Relaxed crystal structures

Sb2I2F11 (C2), relaxed in r2SCAN+rVV10:
{"group": "C2", "cell": {"a": 13.114, "b": 8.446, "c": 4.913, "beta": 108.94}, "sites": [["Sb", "4c", 0.1514, 0, 0.9808], ["I", "4c", 0.0639, 0.492, 0.3411], ["F", "2a", 0, 0.0375, 0], ["F", "4c", 0.0945, 0.8181, 0.7692], ["F", "4c", 0.1082, 0.1258, 0.6507], ["F", "4c", 0.1833, 0.8779, 0.317], ["F", "4c", 0.19, 0.1818, 0.2078], ["F", "4c", 0.2059, 0.4803, 0.0308]]}

SbTeSe4 (P2/m), relaxed in vdW-DF-cx:
{"group": "P2/m", "cell": {"a": 6.758, "b": 3.856, "c": 6.483, "beta": 111.32}, "sites": [["Sb", "1a", 0, 0, 0], ["Te", "1e", 0.5, 0.5, 0], ["Se", "2m", 0.2333, 0, 0.7175], ["Se", "2n", 0.2654, 0.5, 0.2819]]}
